Relaxed point defects in SnS2 (P-3m1)

Each is one defect in a periodic cell, named by the atoms that it adds and removes. Nearby atoms may have rearranged, and its site needn't be the most stable one. Unless it was free, the lattice is the bulk crystal's, which may come from another functional.

V in place of one Sn atom (S36Sn17V, charge +1), loosely relaxed in r2SCAN+rVV10:
54
Lattice="10.9821 0 0 5.491 9.5107 0 0 0 11.9314" pbc="T T T"
Sn 9.201 3.168 0.047
Sn 12.792 3.159 0.034
Sn 10.978 6.318 0.035
Sn 9.162 9.466 0.038
Sn 12.814 9.458 0.049
Sn 7.377 6.342 0.05
Sn 14.599 6.331 0.057
S 10.991 1.89 1.296
S 7.158 8.536 1.297
S 14.809 8.526 1.287
S 3.654 2.088 1.435
S 7.347 2.082 1.436
S 5.496 5.297 1.428
S 9.158 5.263 1.52
S 12.793 5.263 1.513
S 10.988 8.417 1.51
S 1.848 1.065 4.507
S 5.516 1.078 4.526
S 9.168 1.064 4.512
S 3.681 4.232 4.518
S 7.332 4.223 4.532
S 11.006 4.218 4.509
S 5.508 7.41 4.513
S 9.153 7.417 4.507
S 12.848 7.409 4.507
Sn 0.01 0.006 5.976
Sn 3.667 0.009 5.979
Sn 7.336 0 5.983
Sn 1.844 3.164 5.985
Sn 5.49 3.177 6.003
Sn 9.167 3.166 5.987
Sn 3.677 6.339 5.984
Sn 7.324 6.344 5.983
Sn 10.99 6.343 5.954
S 9.156 5.283 7.434
S 12.806 5.281 7.433
S 10.979 8.442 7.432
S 14.646 8.446 7.446
S 7.322 8.451 7.443
S 3.657 2.103 7.467
S 7.322 2.108 7.453
S 10.987 2.108 7.452
S 5.494 5.286 7.467
S 1.79 1.009 10.426
S 9.291 0.977 10.422
S 5.509 7.549 10.403
S 5.522 1.023 10.477
S 3.665 4.244 10.478
S 7.37 4.237 10.479
S 11.002 4.226 10.478
S 9.176 7.394 10.472
S 12.816 7.383 10.486
V 5.521 9.492 11.432
Sn 5.51 3.159 11.883

V in place of one Sn atom (S36Sn17V, charge -1, atomic moments summing to 1.8 μB), relaxed in r2SCAN+rVV10:
54
Lattice="10.9821 0 0 5.491 9.5107 0 0 0 11.9314" pbc="T T T"
Sn 3.632 0.004 0.005
Sn 7.359 0 0.001
Sn 1.821 3.14 0.005
Sn 9.168 3.132 0.001
Sn 5.495 3.172 0
Sn 10.981 6.341 0.013
Sn 3.682 6.373 0.001
Sn 7.298 6.375 0.003
V 5.49 9.509 0.066
S 10.986 2.037 1.415
S 7.26 8.495 1.418
S 14.692 8.483 1.419
S 3.67 2.116 1.476
S 7.306 2.113 1.474
S 5.485 5.268 1.474
S 9.139 5.274 1.452
S 12.814 5.277 1.457
S 10.98 8.457 1.46
S 1.844 1.061 4.486
S 5.5 1.064 4.494
S 9.165 1.057 4.483
S 3.674 4.229 4.495
S 7.332 4.232 4.505
S 10.994 4.231 4.489
S 5.501 7.408 4.489
S 9.16 7.406 4.483
S 12.828 7.407 4.492
Sn 10.983 6.343 5.946
Sn 0.005 0.004 5.955
Sn 7.326 0.005 5.956
Sn 1.834 3.166 5.955
Sn 5.492 3.167 5.971
Sn 9.16 3.161 5.955
Sn 3.667 6.339 5.956
Sn 7.324 6.349 5.955
Sn 9.153 9.509 5.956
S 3.651 2.102 7.429
S 7.321 2.109 7.43
S 10.981 2.107 7.428
S 5.491 5.281 7.426
S 9.146 5.274 7.413
S 12.804 5.278 7.415
S 10.979 8.448 7.419
S 14.639 8.448 7.419
S 7.313 8.453 7.426
S 9.234 1.007 10.544
S 5.504 1.058 10.479
S 3.668 4.239 10.479
S 7.334 4.236 10.482
S 10.989 4.239 10.472
S 9.163 7.396 10.469
S 12.81 7.395 10.467
S 5.491 7.496 10.545
S 1.772 1.02 10.55

V in place of one Sn atom (S36Sn17V, charge -3, atomic moments summing to 1.9 μB), loosely relaxed in r2SCAN+rVV10:
54
Lattice="10.9821 0 0 5.491 9.5107 0 0 0 11.9314" pbc="T T T"
Sn 3.603 0.003 0.021
Sn 1.809 3.116 0.019
Sn 5.49 3.167 0.027
V 5.492 9.507 -0.001
S 10.975 2.027 1.412
S 9.147 5.278 1.424
S 12.818 5.279 1.431
S 7.246 8.488 1.417
S 10.988 8.455 1.433
S 14.709 8.488 1.401
S 3.682 2.115 1.513
S 7.305 2.107 1.485
S 5.487 5.259 1.484
S 9.13 1.05 4.487
S 1.858 1.073 4.483
S 5.506 1.067 4.5
S 3.673 4.239 4.499
S 7.301 4.221 4.491
S 11.009 4.246 4.477
S 5.472 7.389 4.493
S 9.177 7.41 4.481
S 12.826 7.405 4.5
Sn 0.001 0.002 5.97
Sn 7.329 0.001 5.972
Sn 5.496 3.175 5.976
Sn 9.158 3.172 5.966
Sn 12.813 3.173 5.952
Sn 3.667 6.343 5.975
Sn 7.326 6.339 5.975
Sn 10.984 6.34 5.952
Sn 9.156 9.508 5.954
S 3.659 2.109 7.424
S 7.296 2.097 7.447
S 11.012 2.125 7.445
S 9.183 5.291 7.448
S 12.813 5.279 7.428
S 7.35 8.467 7.446
S 10.985 8.45 7.429
S 5.462 5.266 7.453
S 14.617 8.435 7.452
S 9.168 7.403 10.45
S 12.799 7.395 10.425
S 1.768 1.02 10.532
S 9.231 1.018 10.509
S 5.489 1.056 10.501
S 3.66 4.234 10.499
S 7.326 4.231 10.498
S 10.992 4.246 10.454
S 5.5 7.482 10.51
Sn 9.18 3.115 11.927
Sn 10.986 6.344 11.905
Sn 3.692 6.393 11.915
Sn 7.29 6.392 11.928
Sn 12.875 9.509 11.914

V in place of one Sn atom (S36Sn17V, charge -2, atomic moments summing to 2.5 μB), relaxed in r2SCAN+rVV10:
54
Lattice="10.9821 0 0 5.491 9.5107 0 0 0 11.9314" pbc="T T T"
V 0.001 -0.001 0.002
Sn 3.616 0 0.011
Sn 1.809 3.129 0.01
Sn 9.177 3.127 0.002
Sn 5.492 3.169 0.035
Sn 3.69 6.38 -0.001
Sn 7.297 6.383 0.005
S 10.98 2.039 1.41
S 9.153 5.282 1.441
S 12.803 5.285 1.439
S 10.981 8.444 1.442
S 7.257 8.489 1.414
S 14.698 8.486 1.405
S 3.668 2.113 1.501
S 7.307 2.113 1.495
S 5.487 5.262 1.496
S 1.839 1.06 4.486
S 5.505 1.061 4.497
S 9.162 1.062 4.489
S 3.671 4.239 4.503
S 7.329 4.234 4.498
S 10.998 4.232 4.489
S 5.503 7.405 4.49
S 9.163 7.407 4.494
S 12.824 7.404 4.49
Sn 0.004 -0.001 5.96
Sn 3.661 0.004 5.961
Sn 1.832 3.163 5.959
Sn 5.495 3.169 5.972
Sn 9.158 3.169 5.959
Sn 3.667 6.35 5.965
Sn 7.323 6.343 5.965
Sn 10.988 6.339 5.954
Sn 12.821 9.509 5.962
S 3.656 2.109 7.436
S 7.32 2.105 7.433
S 10.979 2.105 7.432
S 5.483 5.278 7.434
S 9.151 5.277 7.427
S 12.812 5.273 7.423
S 10.978 8.45 7.424
S 7.32 8.451 7.433
S 14.641 8.452 7.439
S 10.993 4.246 10.446
S 9.167 7.401 10.443
S 12.81 7.396 10.444
S 1.779 1.026 10.532
S 9.218 1.024 10.522
S 5.496 1.067 10.495
S 3.673 4.228 10.496
S 7.321 4.228 10.498
S 5.497 7.47 10.525
Sn 7.37 0.004 11.928
Sn 10.98 6.342 11.903

V in place of one Sn atom (S36Sn17V, atomic moments summing to 0.9 μB), loosely relaxed in r2SCAN+rVV10:
54
Lattice="10.9821 0 0 5.491 9.5107 0 0 0 11.9314" pbc="T T T"
Sn 1.817 3.136 0.028
Sn 9.209 3.151 0.04
Sn 10.994 6.325 0.03
Sn 14.634 6.347 0.005
Sn 7.363 6.361 0.047
Sn 9.138 9.495 0.013
S 7.199 8.523 1.345
S 14.773 8.513 1.322
S 10.994 1.939 1.352
S 3.687 2.111 1.449
S 7.336 2.099 1.435
S 5.501 5.296 1.432
S 9.169 5.268 1.501
S 12.819 5.26 1.481
S 10.983 8.445 1.465
S 1.848 1.062 4.504
S 5.514 1.069 4.518
S 9.17 1.064 4.51
S 3.686 4.232 4.516
S 7.338 4.229 4.512
S 11.001 4.221 4.504
S 5.511 7.403 4.515
S 9.16 7.408 4.501
S 12.84 7.408 4.503
Sn 10.993 6.34 5.949
Sn 0.01 0.003 5.971
Sn 3.667 0.002 5.97
Sn 7.337 0 5.977
Sn 1.842 3.166 5.973
Sn 5.505 3.173 5.989
Sn 9.16 3.168 5.976
Sn 3.672 6.341 5.978
Sn 7.331 6.336 5.976
S 3.662 2.105 7.443
S 7.327 2.104 7.448
S 10.985 2.108 7.44
S 5.492 5.281 7.45
S 9.161 5.28 7.429
S 12.808 5.278 7.428
S 7.321 8.446 7.437
S 10.982 8.442 7.426
S 14.647 8.447 7.444
S 5.487 7.493 10.433
S 1.788 1.011 10.514
S 5.504 1.039 10.46
S 9.238 0.988 10.459
S 3.659 4.231 10.469
S 7.375 4.245 10.487
S 11.002 4.226 10.478
S 9.175 7.382 10.476
S 12.811 7.372 10.456
V 5.468 9.443 11.629
Sn 5.511 3.169 11.884
Sn 12.837 9.487 11.917

Ga in place of one Sn atom (GaS36Sn17, charge +1), loosely relaxed in r2SCAN+rVV10:
54
Lattice="10.9821 0 0 5.491 9.5107 0 0 0 11.9314" pbc="T T T"
Sn 3.627 0.087 0.079
Sn 1.899 3.077 0.086
Sn 10.953 6.318 0.082
S 9.035 5.216 1.34
S 14.676 8.464 1.329
S 7.424 2.14 1.373
S 5.563 5.352 1.362
S 3.829 2.2 1.545
S 12.776 5.214 1.508
S 10.928 8.454 1.5
S 11.47 1.428 1.669
S 7.052 9.153 1.686
S 5.515 1.07 4.529
S 9.176 1.068 4.515
S 3.676 4.249 4.519
S 7.342 4.241 4.522
S 10.996 4.231 4.509
S 5.507 7.425 4.518
S 9.151 7.415 4.505
S 12.829 7.41 4.505
S 1.881 1.095 4.579
Sn 3.681 0.002 6.012
Sn 7.335 0.002 5.975
Sn 10.987 0.013 5.998
Sn 5.498 3.187 5.983
Sn 9.165 3.175 5.98
Sn 12.825 3.195 6.014
Sn 10.984 6.349 5.957
Sn 3.666 6.351 5.972
Sn 7.328 6.353 5.979
S 7.321 2.109 7.437
S 5.484 5.3 7.444
S 9.159 5.289 7.445
S 12.799 5.303 7.448
S 10.99 8.44 7.45
S 3.68 2.125 7.463
S 10.979 2.118 7.461
S 14.634 8.446 7.451
S 7.316 8.454 7.456
S 7.236 4.187 10.202
S 9.175 1.016 10.395
S 5.467 7.444 10.407
S 1.812 1.036 10.492
S 5.467 1.031 10.477
S 3.628 4.212 10.477
S 12.723 7.347 10.46
S 9.099 7.472 10.546
S 11.016 4.122 10.564
Sn 8.99 3.178 11.631
Sn 7.259 6.213 11.637
Ga 16.375 9.461 11.669
Sn 5.485 3.163 11.883
Sn 14.594 6.346 11.908
Sn 12.807 9.469 11.906

Ga in place of one Sn atom (GaS36Sn17, charge +3), loosely relaxed in r2SCAN+rVV10:
54
Lattice="10.9821 0 0 5.491 9.5107 0 0 0 11.9314" pbc="T T T"
Sn 10.948 6.439 0.059
Sn 3.702 0.099 0.221
S 14.844 8.707 1.161
S 7.425 2.21 1.356
S 9.069 5.33 1.39
S 5.467 5.427 1.383
S 12.793 5.36 1.488
S 11.131 8.537 1.516
S 3.692 2.291 1.552
S 7.604 8.487 1.87
S 0.979 0.529 2.535
S 1.774 0.977 4.401
S 5.464 1.001 4.489
S 9.149 1.038 4.486
S 3.618 4.224 4.489
S 7.315 4.214 4.466
S 10.989 4.202 4.471
S 5.498 7.363 4.504
S 9.2 7.356 4.529
S 12.823 7.372 4.531
Sn 5.466 3.14 5.898
Sn 9.126 3.143 5.939
Sn 12.769 3.29 6.004
Sn 3.664 6.324 5.973
Sn 7.313 6.287 5.971
Sn 10.976 6.299 5.994
Sn 9.263 9.374 6.045
Sn 16.416 9.444 5.992
Sn 12.814 9.489 5.959
S 3.552 2.037 7.322
S 7.263 2.09 7.392
S 10.995 2.077 7.38
S 5.454 5.22 7.412
S 9.137 5.226 7.445
S 7.322 8.431 7.405
S 12.789 5.288 7.484
S 11.021 8.398 7.496
S 14.622 8.429 7.458
S 9.035 1.218 10.227
S 7.203 4.365 10.28
S 5.487 7.432 10.276
S 3.643 4.279 10.402
S 12.752 7.431 10.42
S 5.358 1.148 10.488
S 10.991 4.228 10.555
S 9.098 7.573 10.571
S 1.608 1.077 10.884
Ga 16.111 9.457 11.26
Sn 8.948 3.342 11.646
Sn 7.293 0.08 11.81
Sn 7.248 6.402 11.801
Sn 14.618 6.455 11.843
Sn 1.96 3.334 11.929
Sn 5.476 3.262 11.91

Ga in place of one Sn atom (GaS36Sn17, atomic moments summing to 0.7 μB), loosely relaxed in r2SCAN+rVV10:
54
Lattice="10.9821 0 0 5.491 9.5107 0 0 0 11.9314" pbc="T T T"
Sn 3.71 0.006 0.029
Sn 7.367 0.006 0.005
Sn 1.859 3.22 0.031
Sn 10.992 6.351 0.012
Sn 14.659 6.384 0.013
Ga 16.342 9.434 0.015
S 11.02 2.024 1.374
S 9.146 5.271 1.443
S 7.265 8.523 1.369
S 3.673 2.123 1.473
S 7.334 2.128 1.46
S 5.5 5.291 1.462
S 12.814 5.303 1.488
S 11.004 8.451 1.484
S 14.656 8.464 1.479
S 1.842 1.065 4.5
S 5.499 1.077 4.512
S 9.171 1.074 4.51
S 3.68 4.232 4.508
S 7.329 4.238 4.5
S 10.992 4.226 4.499
S 5.512 7.406 4.499
S 9.153 7.409 4.5
S 12.83 7.408 4.499
Sn 3.665 0.002 5.966
Sn 7.321 0.003 5.968
Sn 1.834 3.173 5.965
Sn 5.5 3.18 5.982
Sn 9.146 3.181 5.972
Sn 3.666 6.343 5.967
Sn 7.321 6.337 5.97
Sn 10.987 6.344 5.957
Sn 5.496 9.507 5.967
S 3.642 2.102 7.445
S 7.316 2.106 7.438
S 10.978 2.108 7.428
S 5.481 5.284 7.444
S 9.151 5.289 7.432
S 12.802 5.279 7.425
S 10.972 8.445 7.43
S 7.322 8.452 7.437
S 14.635 8.451 7.428
S 9.203 1.033 10.491
S 5.513 1.069 10.473
S 7.348 4.239 10.463
S 11.024 4.244 10.471
S 3.68 4.251 10.474
S 9.182 7.433 10.469
S 12.819 7.405 10.471
S 5.49 7.464 10.499
S 1.776 1.038 10.577
Sn 9.177 3.143 11.904
Sn 5.514 3.185 11.928
Sn 7.316 6.369 11.906

Ga in place of one Sn atom (GaS36Sn17, charge +2, atomic moments summing to 0.6 μB), relaxed in r2SCAN+rVV10:
54
Lattice="10.9821 0 0 5.491 9.5107 0 0 0 11.9314" pbc="T T T"
Sn 10.976 6.446 0.037
Sn 3.702 0.125 0.185
Sn 12.774 3.26 0.243
S 14.894 8.73 1.117
S 7.47 2.228 1.307
S 9.091 5.319 1.379
S 5.495 5.422 1.392
S 12.835 5.544 1.539
S 11.137 8.573 1.472
S 3.795 2.222 1.62
S 7.621 8.476 1.862
S 1.009 0.526 2.524
S 1.769 0.968 4.42
S 5.469 0.991 4.51
S 9.134 1.035 4.489
S 3.616 4.222 4.493
S 7.302 4.21 4.451
S 10.967 4.209 4.481
S 5.485 7.362 4.499
S 9.188 7.351 4.53
S 12.806 7.392 4.541
Sn 5.468 3.137 5.905
Sn 9.101 3.14 5.94
Sn 12.761 3.285 5.999
Sn 7.299 6.279 5.963
Sn 10.967 6.307 6.003
Sn 14.629 6.328 5.972
Sn 16.402 9.445 5.989
Sn 12.808 9.49 5.987
Sn 9.254 9.373 6.05
S 3.55 2.042 7.327
S 7.255 2.089 7.416
S 10.983 2.084 7.375
S 5.433 5.219 7.408
S 9.122 5.226 7.437
S 7.31 8.424 7.4
S 12.782 5.287 7.483
S 11.006 8.4 7.515
S 14.622 8.426 7.469
S 9.086 1.215 10.192
S 7.167 4.353 10.278
S 5.481 7.366 10.263
S 12.782 7.46 10.398
S 5.383 1.16 10.46
S 3.523 4.218 10.536
S 10.969 4.323 10.468
S 9.101 7.576 10.574
S 1.656 1.012 10.788
Ga 16.174 9.428 11.205
Sn 8.993 3.364 11.584
Sn 7.325 0.101 11.777
Sn 7.262 6.38 11.801
Sn 5.437 3.252 11.925
Sn 14.609 6.431 11.857

Ga in place of one Sn atom (GaS72Sn35, charge -1), relaxed in r2SCAN+rVV10:
108
Lattice="10.9821 -6.3405 -5.9657 0 12.681 -5.9657 10.9821 6.3405 5.9657" pbc="T T T"
S 10.984 -2.113 -7.44
S 9.157 1.054 -7.432
S 12.814 1.055 -7.432
S 7.324 4.227 -7.432
S 10.984 4.225 -7.435
S 14.646 4.228 -7.433
S 5.492 7.402 -7.43
S 9.153 7.399 -7.435
S 12.816 7.398 -7.435
S 16.477 7.4 -7.433
S 3.665 10.567 -7.441
S 7.321 10.568 -7.432
S 10.985 10.568 -7.432
S 14.648 10.568 -7.432
S 18.303 10.567 -7.441
Sn 9.187 -3.229 -5.966
Sn 7.335 -0.018 -5.966
Sn 10.986 -0.021 -5.966
Sn 5.494 3.17 -5.966
Sn 9.155 3.165 -5.969
Sn 12.815 3.165 -5.969
Sn 7.32 6.344 -5.969
Sn 10.984 6.34 -5.974
Sn 14.649 6.345 -5.969
Sn 3.653 6.359 -5.965
Sn 5.476 9.523 -5.965
Sn 9.15 9.513 -5.969
Sn 12.821 9.513 -5.969
Sn 16.493 9.521 -5.965
Sn 1.8 9.571 -5.966
S 10.985 -4.295 -4.527
S 9.159 -1.074 -4.507
S 12.811 -1.076 -4.508
S 7.326 2.109 -4.502
S 10.985 2.109 -4.504
S 14.644 2.108 -4.503
S 5.491 5.288 -4.503
S 9.155 5.284 -4.505
S 12.814 5.285 -4.505
S 16.478 5.287 -4.503
S 3.651 8.466 -4.506
S 7.32 8.457 -4.503
S 10.985 8.453 -4.506
S 14.649 8.456 -4.502
S 18.318 8.465 -4.506
S 5.476 11.631 -4.506
S 9.149 11.625 -4.503
S 12.819 11.625 -4.503
S 16.491 11.629 -4.506
S 1.774 11.66 -4.526
S 20.193 11.658 -4.524
S 5.478 1.053 -1.46
S 9.15 1.057 -1.463
S 12.819 1.056 -1.464
S 16.493 1.052 -1.46
S 3.652 4.216 -1.461
S 7.321 4.226 -1.464
S 10.985 4.229 -1.46
S 14.65 4.226 -1.463
S 18.319 4.216 -1.46
S 5.491 7.394 -1.464
S 9.156 7.398 -1.461
S 12.814 7.398 -1.462
S 16.479 7.393 -1.463
S 7.325 10.573 -1.464
S 10.985 10.573 -1.463
S 14.644 10.573 -1.464
S 9.159 13.757 -1.459
S 12.811 13.757 -1.459
S 1.778 1.025 -1.444
S 20.195 1.023 -1.44
S 10.984 16.978 -1.439
Ga 0.003 0.001 0
Sn 3.595 0 -0.002
Sn 7.303 0 0
Sn 10.985 0 0
Sn 14.666 0.001 0
Sn 18.374 -0.001 0
Sn 1.801 3.111 -0.002
Sn 5.477 3.161 -0.001
Sn 9.15 3.169 0.003
Sn 12.821 3.168 0.002
Sn 16.494 3.16 -0.001
Sn 3.653 6.322 -0.001
Sn 7.321 6.338 0.003
Sn 10.985 6.342 0.008
Sn 14.649 6.338 0.003
Sn 5.494 9.511 -0.001
Sn 9.155 9.517 0.002
Sn 12.815 9.517 0.003
Sn 7.334 12.7 -0.001
Sn 10.985 12.702 -0.001
Sn 9.186 15.911 0
S 3.666 2.114 1.473
S 7.321 2.114 1.465
S 10.985 2.114 1.466
S 14.649 2.113 1.467
S 18.304 2.113 1.475
S 5.493 5.282 1.465
S 9.154 5.284 1.469
S 12.816 5.283 1.469
S 16.477 5.281 1.465
S 7.324 8.455 1.466
S 10.984 8.457 1.469
S 14.646 8.455 1.467
S 9.156 11.628 1.465
S 12.813 11.627 1.466
S 10.984 14.794 1.473
